Relaxed structures from a DFT study of interstitial H in amorphous Ga-Zn oxide (Ga:Zn = 5:1)

They can include metastable forms and reference structures, such as a clean host or a free molecule. Learned potentials proposed many of the starting structures, and made any amorphous part.

A periodic cell (Ga60HO102Zn12, charge +1), relaxed in r2SCAN:
175
Lattice="12.7802 0 0 0 12.7802 0 0 0 12.7802" pbc="T T T"
O 9.968 12.535 0.079
O 0.719 2.703 0.204
Ga 9.281 10.745 0.236
O 0.283 9.883 0.418
Ga 0.568 8.055 0.51
Ga 5.065 8.398 0.459
O 3.001 1.362 0.635
O 10.945 4.531 0.582
Zn 8.314 7.371 0.596
O 5.784 12.66 0.566
Ga 1.224 11.379 0.671
Ga 11.791 2.871 0.833
O 6.594 4.136 0.77
O 2.68 4.768 0.891
O 9.501 9.064 0.943
Ga 3.99 12.639 0.883
O 4.521 6.731 0.952
O 8.359 1.561 1.139
Zn 2.266 3.009 1.535
O 2.1 7.809 1.498
Ga 5.771 5.54 1.572
O 12.057 7.295 1.608
O 8.259 11.653 1.755
O 11.216 1.468 1.937
Ga 7.505 3.017 1.915
Ga 9.664 0.283 1.98
Ga 6.787 0.134 2.094
Ga 3.093 6.128 2.059
O 5.219 9.302 2.078
Ga 11.408 5.539 2.221
O 7.109 6.623 2.249
Ga 10.498 8.206 2.177
O 9.694 6.504 2.259
O 1.139 12.297 2.254
O 12.387 3.898 2.473
O 10.91 11.678 2.544
O 3.834 12.08 2.625
O 6.243 1.875 2.686
Ga 12.289 0.11 2.798
O 4.531 5.115 2.877
O 8.654 4.004 2.973
Ga 4.342 10.443 3.209
Ga 1.797 8.29 3.255
O 2.131 2.391 3.435
Zn 6.263 8.1 3.362
Ga 8.345 5.819 3.463
Zn 7.912 10.71 3.528
Zn 2.461 0.351 3.591
O 9.089 1.012 3.661
O 2.217 6.526 3.69
O 6.551 12.077 3.733
Zn 9.847 2.75 3.842
Ga 0.2 2.947 3.935
O 7.883 8.891 3.948
O 10.573 8.934 3.88
O 2.875 9.58 4.01
O 11.605 6.041 4.101
O 0.39 8.845 4.213
Ga 10.807 10.795 4.19
O 12.57 1.187 4.253
Ga 5.657 1.946 4.437
Ga 5.035 5.341 4.648
O 4.973 7.276 4.566
O 4.659 3.415 4.799
O 6.873 5.203 4.833
O 12.353 11.447 4.823
Ga 11.927 7.711 4.918
O 5.147 10.193 4.904
O 4.507 0.595 5
Ga 2.818 3.272 5.024
O 11.175 3.4 5.036
O 9.241 11.259 4.992
O 1.066 4.152 5.099
O 8.979 6.625 5.098
Zn 1.244 10.422 5.18
Ga 8.597 0.352 5.327
Ga 9.042 8.509 5.357
O 1.867 12.428 5.395
O 7.176 1.953 5.492
Ga 2.011 6.297 5.505
Ga 4.25 8.655 5.541
Ga 5.632 11.92 5.485
Ga 12.149 5.008 5.614
Ga 0.015 0.183 5.888
O 3.421 5.162 5.97
O 0.302 6.592 6.094
Ga 7.918 5.72 6.293
O 2.656 7.917 6.259
O 10.801 8.309 6.299
O 7.258 12.249 6.37
Ga 3.202 0.344 6.525
O 9.91 1.044 6.459
O 2.776 2.181 6.494
O 12.742 1.864 6.806
Ga 11.019 2.65 6.803
O 8.109 9.181 6.871
Ga 7.102 2.941 7.007
O 8.515 4.181 7.086
O 4.497 11.912 7.088
O 5.043 8.504 7.249
O 1.008 10.067 7.15
O 11.618 4.45 7.341
Ga 7.973 10.948 7.415
O 11.866 12.22 7.42
O 5.665 4.026 7.637
H 4.613 7.717 7.628
Ga 3.855 4.551 7.702
O 7.184 6.691 7.684
Ga 1.732 8.503 7.754
Ga 1.41 2.179 7.905
O 2.043 0.398 8.101
Ga 11.242 8.053 8.071
Ga 6.758 8.532 8.139
Ga 10.365 0.285 8.223
Ga 12.502 10.773 8.286
O 2.366 3.789 8.437
O 7.678 2.141 8.549
O 6.543 10.461 8.543
O 10.417 2.234 8.565
O 0.231 7.718 8.563
O 9.186 11.63 8.64
O 4.441 6.014 8.724
Ga 6.219 5.523 8.783
Ga 5.07 11.55 8.818
O 10.395 6.66 8.899
O 11.092 9.684 8.914
Zn 8.9 3.667 9.047
Ga 11.568 5.244 9.007
O 2.624 8.129 9.317
O 3.46 10.972 9.641
Ga 2.04 12.175 9.621
O 5.306 0.377 9.69
O 0.433 2.55 9.667
O 8.366 8.742 9.739
O 5.872 7.981 9.817
Ga 6.759 1.459 9.916
O 7.55 5.036 9.926
O 0.38 5.387 9.947
O 0.619 11.03 9.895
O 11.218 0.366 9.998
Ga 9.543 10.281 9.983
Ga 1.555 3.986 10.113
Zn 8.798 6.829 10.061
Ga 11.433 2.28 10.151
O 10.575 4.197 10.214
Ga 1.221 7.078 10.154
Ga 4.118 7.32 10.216
Zn 4.079 1.862 10.731
O 2.519 0.722 10.79
O 5.798 2.685 10.903
O 2.73 6.215 10.971
Ga 6.89 9.191 10.966
O 7.948 0.657 11.065
O 2.88 3.414 11.221
Zn 12.548 9.743 11.16
O 5.651 10.628 11.191
Ga 3.846 10.36 11.335
O 10.81 10.595 11.408
O 5.271 5.385 11.529
O 0.282 7.905 11.489
O 8.222 10.601 11.49
Ga 6.691 4.183 11.555
Ga 11.379 12.413 11.649
O 8.473 3.426 11.796
O 3.905 8.598 11.791
Zn 6.8 12.049 11.775
Ga 9.834 4.711 11.925
O 9.093 6.366 11.907
O 10.877 2.093 11.969
Ga 3.564 4.957 12.035
Ga 1.539 1.3 12.203
Ga 9.029 1.633 12.169
O 0.311 12.625 12.362
O 6.778 8.294 12.586
O 2.999 11.288 12.751

A periodic cell (Ga60HO102Zn12, charge +1), relaxed in HSE06:
175
Lattice="12.7802 0 0 0 12.7802 0 0 0 12.7802" pbc="T T T"
O 9.975 12.503 0.075
O 0.714 2.7 0.203
Ga 9.284 10.731 0.239
O 0.275 9.88 0.391
Ga 0.532 8.047 0.507
Ga 5.06 8.506 0.47
O 3.002 1.395 0.633
O 10.918 4.493 0.591
Zn 8.276 7.359 0.584
O 5.764 12.671 0.599
Ga 1.211 11.365 0.674
Ga 11.788 2.851 0.843
O 6.859 4.108 0.811
O 2.58 4.85 0.894
Ga 3.973 12.672 0.923
O 9.478 9.057 0.952
O 8.454 1.585 1.137
O 4.531 6.95 1.18
Ga 5.747 5.519 1.304
Zn 2.249 3.056 1.53
O 2.039 7.819 1.5
O 12.013 7.277 1.581
O 8.248 11.667 1.761
O 11.24 1.431 1.927
Ga 9.666 0.282 1.977
Ga 7.594 2.973 2
Ga 6.757 0.081 2.135
Ga 3.121 6.153 2.073
O 5.299 9.458 2.056
Ga 11.387 5.523 2.23
O 7.096 6.573 2.165
Ga 10.468 8.179 2.175
O 1.121 12.29 2.244
O 9.689 6.48 2.275
O 12.36 3.884 2.482
O 10.897 11.665 2.544
O 6.315 1.83 2.73
O 4.58 5.026 2.719
O 3.81 12.116 2.655
Ga 12.278 0.086 2.816
O 8.696 3.984 3.066
Zn 6.242 8.06 3.237
Ga 1.799 8.295 3.248
Ga 4.371 10.489 3.241
O 2.121 2.413 3.428
Ga 8.307 5.803 3.435
Zn 7.899 10.671 3.526
Zn 2.416 0.37 3.59
O 9.096 0.996 3.677
O 2.245 6.532 3.686
O 6.48 11.979 3.725
Zn 9.86 2.727 3.92
Ga 0.203 2.947 3.937
O 7.846 8.852 3.946
O 10.562 8.921 3.87
O 2.878 9.59 3.972
O 11.615 6.032 4.106
O 0.388 8.831 4.21
Ga 10.805 10.774 4.178
O 12.583 1.185 4.25
Ga 5.671 1.953 4.461
Ga 5.062 5.316 4.488
O 4.953 7.246 4.477
O 4.653 3.426 4.737
O 6.874 5.211 4.807
O 12.348 11.456 4.793
Ga 11.925 7.701 4.912
O 4.542 0.601 5.032
Ga 2.822 3.288 5.018
O 5.102 10.189 4.955
O 9.241 11.241 4.975
O 11.197 3.393 5.076
O 1.065 4.156 5.091
O 8.964 6.609 5.085
Zn 1.244 10.423 5.152
Ga 8.631 0.324 5.339
Ga 9.019 8.481 5.341
O 1.865 12.429 5.399
O 7.178 1.958 5.525
Ga 2.021 6.279 5.487
Ga 4.266 8.607 5.506
Ga 5.631 11.907 5.516
Ga 12.161 5.008 5.621
Ga 0.016 0.178 5.881
O 3.413 5.14 5.958
O 0.32 6.593 6.081
O 2.669 7.9 6.239
Ga 7.911 5.71 6.277
O 10.788 8.281 6.288
O 7.276 12.232 6.355
Ga 3.212 0.347 6.516
O 9.917 1.043 6.473
O 2.776 2.177 6.465
O 12.748 1.849 6.81
Ga 11.046 2.656 6.837
O 8.11 9.177 6.867
Ga 7.114 2.933 7.039
O 8.481 4.207 7.148
O 0.974 10.039 7.118
O 4.504 11.934 7.111
O 5.072 8.424 7.202
O 11.643 4.461 7.356
Ga 7.97 10.937 7.419
O 11.866 12.211 7.406
O 5.657 4.016 7.627
H 4.646 7.645 7.586
Ga 3.858 4.568 7.689
O 7.202 6.683 7.69
Ga 1.687 8.47 7.695
Ga 1.426 2.176 7.876
O 2.06 0.411 8.096
Ga 11.227 8.047 8.059
Ga 6.757 8.528 8.122
Ga 10.373 0.277 8.221
Ga 12.499 10.763 8.268
O 2.384 3.77 8.419
O 0.215 7.692 8.547
O 6.522 10.462 8.519
O 7.665 2.159 8.595
O 10.413 2.23 8.573
O 9.187 11.621 8.635
Ga 6.234 5.494 8.737
O 4.458 5.984 8.78
Ga 5.073 11.577 8.837
O 10.399 6.664 8.917
O 11.089 9.68 8.892
Ga 11.588 5.262 9.013
Zn 8.877 3.66 9.139
O 2.589 8.152 9.268
O 0.424 2.549 9.631
Ga 2.028 12.2 9.617
O 5.284 0.42 9.684
O 8.354 8.755 9.739
O 3.458 11.016 9.659
O 5.848 8.029 9.805
O 0.419 5.393 9.941
O 0.622 11.036 9.866
O 11.218 0.356 9.99
Ga 6.74 1.476 9.953
O 7.439 5.071 10.018
Ga 9.546 10.28 9.977
Ga 11.439 2.271 10.144
Ga 1.543 3.957 10.073
Zn 8.801 6.849 10.081
Ga 1.233 7.086 10.148
O 10.614 4.208 10.215
Ga 4.089 7.457 10.158
Zn 4.053 1.881 10.729
O 2.479 0.758 10.788
O 5.769 2.727 10.903
O 2.809 6.302 10.974
Ga 6.879 9.227 10.953
O 7.917 0.668 11.099
Zn 12.558 9.746 11.144
O 2.883 3.475 11.19
O 5.658 10.681 11.163
Ga 3.854 10.439 11.353
O 10.813 10.588 11.385
O 0.291 7.902 11.477
O 8.226 10.603 11.497
O 8.529 3.381 11.639
Ga 6.725 4.124 11.641
Ga 11.374 12.406 11.642
O 3.914 8.678 11.781
Zn 6.816 12.052 11.836
Ga 9.846 4.7 11.918
O 9.1 6.349 11.911
O 10.903 2.059 11.957
Ga 3.477 4.989 12.062
O 5.286 5.279 12.122
Ga 1.524 1.276 12.238
Ga 9.055 1.624 12.162
O 0.307 12.606 12.354
O 6.752 8.313 12.555
O 2.992 11.334 12.766

A periodic cell (Ga60HO102Zn12, charge -1), relaxed in r2SCAN:
175
Lattice="12.7802 0 0 0 12.7802 0 0 0 12.7802" pbc="T T T"
O 9.985 12.505 0.086
O 0.721 2.719 0.194
Ga 9.261 10.736 0.235
Ga 5.052 8.492 0.415
O 0.303 9.919 0.391
Ga 0.524 8.071 0.477
O 5.802 12.69 0.531
O 2.989 1.418 0.632
O 10.925 4.49 0.586
Zn 8.268 7.324 0.599
Ga 1.237 11.423 0.664
Ga 11.798 2.839 0.836
O 6.853 4.102 0.82
Ga 4.005 12.716 0.829
O 2.605 4.826 0.893
O 9.465 9.052 0.943
O 8.45 1.565 1.134
O 4.546 6.96 1.219
Ga 5.73 5.5 1.325
Zn 2.257 3.043 1.538
O 2.009 7.747 1.469
O 12.004 7.293 1.566
O 8.239 11.636 1.764
Ga 9.66 0.261 1.979
O 11.225 1.448 1.959
Ga 7.598 2.956 2.001
O 5.271 9.454 2.018
Ga 6.726 0.044 2.113
Ga 3.118 6.144 2.079
Ga 11.387 5.521 2.229
O 7.093 6.561 2.174
Ga 10.457 8.184 2.176
O 1.143 12.36 2.232
O 9.685 6.475 2.265
O 12.378 3.885 2.472
O 10.903 11.642 2.524
O 3.926 12.195 2.594
O 6.301 1.808 2.702
Ga 12.285 0.064 2.847
O 4.574 5.031 2.769
O 8.749 3.957 3.03
Ga 4.229 10.462 3.139
Zn 6.187 8.051 3.208
Ga 1.73 8.295 3.208
O 2.14 2.412 3.435
Ga 8.306 5.771 3.431
Zn 7.894 10.653 3.523
Zn 2.494 0.37 3.564
O 2.562 9.864 3.595
O 9.114 0.967 3.674
O 2.264 6.562 3.697
Zn 9.956 2.67 3.824
O 6.561 12.039 3.783
Ga 0.234 2.939 3.921
O 10.506 8.915 3.88
O 7.776 8.85 3.966
O 11.62 6.014 4.107
O 0.328 8.811 4.211
Ga 10.793 10.764 4.176
O 12.548 1.204 4.26
Ga 5.675 1.88 4.441
Ga 5.078 5.266 4.565
O 5.025 7.212 4.557
O 4.684 3.362 4.729
O 12.35 11.482 4.741
O 6.921 5.135 4.772
Ga 11.924 7.665 4.945
O 4.921 10.166 4.865
O 4.507 0.561 5.02
Ga 2.847 3.321 5.035
O 9.232 11.225 4.982
O 11.181 3.404 5.064
O 1.067 4.136 5.084
O 8.966 6.608 5.072
Zn 1.257 10.443 5.072
Ga 8.56 0.305 5.329
Ga 8.994 8.479 5.34
O 1.859 12.473 5.382
O 7.195 1.887 5.498
Ga 2.101 6.285 5.519
Ga 5.581 11.829 5.485
Ga 12.196 4.987 5.63
Ga 4.468 8.515 5.728
Ga 0.016 0.193 5.88
O 3.454 5.08 5.976
O 0.363 6.569 6.08
O 2.671 7.986 6.115
Ga 7.932 5.666 6.264
O 10.787 8.272 6.3
O 7.222 12.163 6.376
Ga 3.199 0.366 6.528
O 9.868 1.025 6.469
O 2.786 2.213 6.495
O 12.687 1.857 6.817
Ga 10.959 2.672 6.814
O 8.108 9.16 6.882
Ga 7.171 2.942 6.971
O 8.615 4.154 7.076
O 1.01 10.067 7.068
O 4.485 11.92 7.108
O 5.808 4.167 7.367
O 11.63 4.456 7.359
O 5.012 8.648 7.388
O 11.857 12.189 7.375
Ga 7.965 10.908 7.46
Ga 1.758 8.497 7.644
O 7.236 6.679 7.657
Ga 3.888 4.234 7.819
Ga 1.364 2.234 7.86
O 2.015 0.437 8.079
Ga 11.238 8.058 8.071
Ga 6.661 8.498 8.082
Ga 10.372 0.266 8.208
O 2.047 3.99 8.247
Ga 12.536 10.76 8.243
O 0.245 7.737 8.509
O 7.636 2.178 8.565
O 10.387 2.218 8.572
O 9.205 11.613 8.64
H 4.178 2.751 8.696
Ga 6.233 5.506 8.687
O 6.605 10.448 8.673
Ga 5.095 11.51 8.803
O 4.443 5.716 8.939
O 10.384 6.677 8.916
O 11.121 9.694 8.902
Ga 11.548 5.263 9.009
Zn 8.859 3.658 9.125
O 2.61 8.121 9.229
O 3.47 10.993 9.64
Ga 2.067 12.221 9.609
O 5.396 0.279 9.749
O 0.413 2.531 9.689
O 5.911 7.897 9.828
O 8.425 8.73 9.796
O 0.656 11.049 9.844
Ga 6.755 1.467 9.947
O 11.226 0.345 9.98
Ga 1.475 4.036 10.017
O 7.459 5.047 9.973
O 0.311 5.448 10.021
Ga 4.111 7.347 10.039
Ga 9.564 10.274 9.996
Ga 11.421 2.263 10.141
Zn 8.76 6.816 10.067
Ga 1.217 7.115 10.118
O 10.58 4.192 10.208
Zn 4.032 2.065 10.262
O 2.589 0.78 10.74
O 5.788 2.685 10.934
Ga 6.91 9.182 10.94
O 7.977 0.649 11.049
O 2.755 6.29 10.958
O 2.803 3.481 11.13
Zn 12.586 9.799 11.131
Ga 3.832 10.374 11.333
O 5.646 10.568 11.283
O 0.276 7.953 11.447
O 10.834 10.603 11.4
O 8.225 10.619 11.484
Ga 6.708 4.112 11.631
O 8.52 3.37 11.658
O 3.871 8.607 11.75
Zn 6.765 12.06 11.703
Ga 11.398 12.429 11.652
Ga 9.835 4.689 11.921
O 9.085 6.335 11.912
O 10.906 2.043 11.965
Ga 3.447 4.968 12.024
Ga 1.594 1.372 12.136
O 5.262 5.261 12.128
Ga 9.053 1.607 12.162
O 0.358 12.657 12.302
O 6.767 8.268 12.557
O 3.007 11.336 12.741

A periodic cell (Ga60HO102Zn12, charge -1), relaxed in HSE06:
175
Lattice="12.7802 0 0 0 12.7802 0 0 0 12.7802" pbc="T T T"
O 9.994 12.492 0.093
O 0.721 2.706 0.187
Ga 9.263 10.739 0.252
Ga 5.049 8.489 0.423
O 0.318 9.904 0.378
Ga 0.512 8.058 0.474
O 2.987 1.404 0.631
O 10.93 4.494 0.58
Zn 8.266 7.346 0.584
O 5.797 12.677 0.558
Ga 1.241 11.407 0.656
Ga 11.8 2.844 0.831
O 6.829 4.091 0.824
Ga 4.001 12.709 0.849
O 2.619 4.822 0.885
O 9.471 9.06 0.96
O 8.481 1.587 1.137
O 4.534 6.952 1.199
Ga 5.724 5.502 1.322
Zn 2.261 3.039 1.525
O 1.985 7.728 1.475
O 11.99 7.288 1.564
O 8.246 11.655 1.773
O 11.252 1.424 1.916
Ga 9.668 0.279 1.983
Ga 7.587 2.952 1.993
O 5.25 9.441 2.029
Ga 6.72 0.026 2.136
Ga 3.113 6.141 2.072
Ga 11.382 5.518 2.23
O 7.089 6.566 2.162
Ga 10.451 8.175 2.189
O 1.136 12.334 2.223
O 9.683 6.47 2.278
O 12.36 3.877 2.472
O 10.903 11.654 2.541
O 3.907 12.18 2.604
O 6.323 1.789 2.72
Ga 12.286 0.075 2.814
O 4.574 5.047 2.765
O 8.708 3.966 3.039
Zn 6.187 8.053 3.219
Ga 1.727 8.282 3.21
Ga 4.224 10.455 3.154
O 2.13 2.408 3.425
Ga 8.289 5.783 3.43
Zn 7.911 10.655 3.535
Zn 2.47 0.363 3.561
O 2.561 9.842 3.605
O 9.118 0.975 3.685
O 2.272 6.557 3.696
O 6.537 11.997 3.777
Zn 9.863 2.711 3.911
Ga 0.221 2.925 3.911
O 10.506 8.919 3.883
O 7.78 8.849 3.973
O 11.613 6.001 4.113
O 12.554 1.184 4.246
O 0.322 8.785 4.207
Ga 10.805 10.762 4.178
Ga 5.679 1.887 4.453
Ga 5.065 5.269 4.559
O 5.015 7.214 4.56
O 4.671 3.363 4.7
O 6.903 5.155 4.774
O 12.352 11.457 4.773
O 4.907 10.163 4.878
O 4.527 0.561 5.029
Ga 2.839 3.309 5.024
Ga 11.925 7.645 4.95
O 9.245 11.231 4.977
O 11.179 3.389 5.077
O 1.057 4.114 5.072
O 8.948 6.607 5.072
Zn 1.251 10.424 5.076
Ga 8.581 0.296 5.338
Ga 8.995 8.471 5.344
O 1.864 12.469 5.382
O 7.196 1.895 5.512
Ga 2.106 6.285 5.515
Ga 5.583 11.825 5.49
Ga 12.203 4.971 5.628
Ga 4.459 8.512 5.73
Ga 0.023 0.18 5.871
O 3.447 5.071 5.969
O 0.369 6.55 6.071
O 2.669 7.976 6.125
Ga 7.912 5.674 6.263
O 10.787 8.248 6.299
O 7.236 12.153 6.36
Ga 3.207 0.361 6.521
O 9.875 1.02 6.478
O 2.791 2.203 6.481
O 12.703 1.845 6.803
Ga 10.991 2.658 6.826
O 8.11 9.161 6.881
Ga 7.169 2.946 6.985
O 8.596 4.169 7.076
O 1.009 10.056 7.075
O 4.49 11.921 7.107
O 5.807 4.17 7.371
O 11.635 4.451 7.36
O 5.009 8.628 7.384
O 11.871 12.198 7.387
Ga 7.968 10.906 7.459
Ga 1.758 8.492 7.649
O 7.229 6.684 7.659
Ga 1.378 2.226 7.845
Ga 3.888 4.246 7.819
O 2.031 0.442 8.076
Ga 11.249 8.054 8.068
Ga 6.652 8.503 8.075
Ga 10.38 0.26 8.212
O 2.051 3.975 8.239
Ga 12.541 10.76 8.242
O 0.252 7.722 8.503
O 7.639 2.194 8.578
O 10.397 2.212 8.57
O 6.597 10.452 8.648
O 9.213 11.605 8.637
H 4.183 2.763 8.678
Ga 6.234 5.506 8.685
Ga 5.1 11.526 8.806
O 4.446 5.727 8.931
O 10.401 6.678 8.918
O 11.129 9.691 8.89
Ga 11.558 5.26 9.008
Zn 8.86 3.678 9.115
O 2.608 8.127 9.23
O 3.476 11.016 9.648
Ga 2.067 12.231 9.604
O 5.388 0.316 9.71
O 0.402 2.534 9.669
O 5.91 7.918 9.826
O 8.428 8.747 9.81
O 0.663 11.053 9.836
O 11.215 0.347 9.99
Ga 6.755 1.476 9.951
Ga 1.472 4.019 10.003
O 7.453 5.054 9.974
O 0.327 5.442 10.009
Ga 4.115 7.364 10.024
Ga 9.572 10.275 9.998
Ga 11.42 2.259 10.139
Zn 8.776 6.832 10.068
Ga 1.227 7.111 10.121
O 10.578 4.198 10.203
Zn 4.03 2.074 10.267
O 2.564 0.798 10.734
O 5.79 2.691 10.935
Ga 6.906 9.2 10.937
O 2.776 6.321 10.963
O 7.967 0.669 11.069
O 2.811 3.509 11.112
Zn 12.595 9.793 11.124
O 5.661 10.607 11.237
Ga 3.852 10.398 11.333
O 0.277 7.942 11.444
O 10.842 10.599 11.387
O 8.235 10.626 11.502
Ga 6.704 4.116 11.631
O 8.517 3.393 11.673
Zn 6.79 12.064 11.742
Ga 11.392 12.419 11.653
O 3.894 8.641 11.752
Ga 9.84 4.699 11.917
O 9.093 6.343 11.91
O 10.897 2.056 11.955
Ga 3.452 4.985 12.014
O 5.267 5.262 12.129
Ga 1.584 1.344 12.152
Ga 9.052 1.633 12.163
O 0.353 12.64 12.304
O 6.761 8.299 12.556
O 3.011 11.347 12.738

A periodic cell (Ga60HO102Zn12, charge -1), relaxed in r2SCAN:
175
Lattice="12.7802 0 0 0 12.7802 0 0 0 12.7802" pbc="T T T"
O 10.007 12.557 0.055
Ga 9.292 10.751 0.211
O 0.801 2.555 0.295
O 0.291 9.818 0.408
O 3.226 1.444 0.484
Ga 0.508 7.978 0.497
Ga 5.083 8.529 0.486
O 10.988 4.526 0.555
Zn 8.268 7.342 0.592
O 5.897 12.717 0.596
Ga 11.863 2.89 0.816
O 6.95 4.217 0.801
O 2.644 4.769 0.906
O 9.441 9.07 0.934
Ga 4.109 12.679 0.926
Ga 1.446 11.081 1.007
O 8.431 1.561 1.147
Ga 5.754 5.567 1.314
O 4.53 6.996 1.266
Zn 2.384 2.98 1.511
O 1.911 7.497 1.505
O 11.95 7.265 1.552
O 8.336 11.65 1.759
O 11.238 1.521 1.931
Ga 9.743 0.264 1.974
Ga 7.663 3.05 1.978
Ga 6.912 0.221 2.1
Ga 3.101 6.102 2.096
Ga 10.455 8.207 2.142
O 5.311 9.476 2.123
O 1.279 12.595 2.127
Ga 11.362 5.54 2.213
O 9.65 6.512 2.242
O 7.083 6.614 2.221
O 2.347 10.029 2.268
O 12.385 3.91 2.484
O 11.055 11.71 2.513
Ga 12.39 0.202 2.703
O 6.328 1.963 2.676
O 4.614 4.98 2.715
O 4.017 12.22 2.698
O 8.849 4.013 2.992
Ga 4.005 10.401 3.064
Ga 1.924 8.419 3.17
Zn 6.225 8.087 3.297
O 2.204 2.463 3.446
Ga 8.336 5.81 3.44
Zn 7.937 10.74 3.511
Zn 2.544 0.405 3.621
O 9.235 0.996 3.661
Zn 10.041 2.697 3.753
O 2.432 6.644 3.768
O 10.63 8.953 3.821
Ga 0.284 2.981 3.928
O 6.879 12.368 3.861
O 7.797 8.956 4.012
O 11.555 6.054 4.076
O 12.652 1.204 4.224
Ga 10.893 10.81 4.151
O 0.521 8.816 4.254
Ga 5.768 1.925 4.432
Ga 5.157 5.241 4.471
O 3.208 9.402 4.492
O 5.148 7.129 4.648
H 5.241 10.595 4.695
O 4.757 3.393 4.777
O 6.987 5.067 4.752
O 12.439 11.41 4.834
Ga 11.943 7.747 4.865
O 4.571 0.635 5.019
Ga 2.915 3.306 5.048
O 9.316 11.217 4.952
O 11.221 3.384 5.059
O 1.075 4.232 5.085
O 8.921 6.695 5.093
Zn 1.331 10.372 5.242
Ga 8.581 0.303 5.275
Ga 9.003 8.576 5.39
Ga 5.677 11.923 5.448
O 1.935 12.398 5.391
O 7.245 1.952 5.54
Ga 1.929 6.143 5.46
Ga 12.073 5.022 5.603
Ga 4.178 8.297 5.685
Ga 0.06 0.16 5.857
O 3.399 5.035 5.941
O 0.23 6.596 6.052
Ga 7.875 5.747 6.261
O 10.794 8.346 6.261
O 9.927 0.991 6.447
O 7.294 12.192 6.411
Ga 3.255 0.352 6.525
O 2.765 2.159 6.455
O 2.684 7.529 6.495
O 12.756 1.831 6.779
Ga 11.03 2.606 6.805
Ga 7.108 2.973 7.028
O 5.057 9.087 6.994
O 8.105 9.177 6.953
O 4.586 12.005 7.112
O 8.468 4.265 7.174
O 1.005 9.948 7.162
O 11.622 4.428 7.346
O 11.924 12.193 7.421
Ga 7.957 10.93 7.527
O 5.644 4.042 7.619
O 6.992 6.723 7.567
Ga 3.832 4.585 7.709
Ga 1.668 8.354 7.75
Ga 1.419 2.158 7.874
Ga 11.206 8.038 8.038
Ga 6.482 8.571 7.954
O 2.076 0.39 8.095
Ga 10.401 0.242 8.208
Ga 12.536 10.733 8.286
O 2.329 3.786 8.389
O 7.625 2.204 8.607
O 10.408 2.189 8.562
O 0.167 7.566 8.551
Ga 6.193 5.539 8.747
O 6.588 10.485 8.731
O 9.238 11.604 8.675
Ga 5.093 11.579 8.827
O 4.4 5.906 8.914
O 10.353 6.636 8.859
O 11.125 9.657 8.907
Ga 11.596 5.268 8.989
Zn 8.883 3.672 9.127
O 2.507 8.196 9.377
O 0.409 2.535 9.591
Ga 2.057 12.205 9.645
O 5.806 8.052 9.737
O 3.491 11.014 9.67
O 5.324 0.342 9.837
O 8.456 8.724 9.867
O 0.646 11.032 9.886
O 11.243 0.337 10.021
Ga 6.712 1.511 9.978
O 7.433 5.106 10.006
O 0.39 5.344 10.001
Ga 9.591 10.248 10.018
Ga 11.441 2.247 10.134
Ga 1.542 3.917 10.076
Zn 8.823 6.843 10.108
O 10.593 4.205 10.178
Ga 1.183 7.054 10.206
Ga 4.048 7.466 10.151
O 2.417 0.786 10.805
Ga 6.902 9.219 10.908
O 5.761 2.731 10.991
O 2.764 6.335 11.045
O 7.954 0.691 11.059
Zn 4.03 1.859 11.051
O 2.915 3.514 11.165
Zn 12.645 9.79 11.223
Ga 3.865 10.431 11.376
O 5.672 10.606 11.35
O 10.838 10.562 11.436
O 0.177 7.873 11.474
O 8.237 10.652 11.481
O 8.539 3.364 11.643
Ga 6.746 4.164 11.645
Ga 11.46 12.357 11.665
O 3.885 8.664 11.819
Zn 6.816 12.075 11.75
Ga 9.866 4.674 11.904
O 9.101 6.315 11.931
O 10.938 2.122 11.963
Ga 3.486 5.008 12.06
O 5.296 5.323 12.141
Ga 9.096 1.591 12.159
Ga 1.537 1.035 12.391
O 6.753 8.262 12.524
O 0.328 12.426 12.467
O 3.063 11.428 12.739
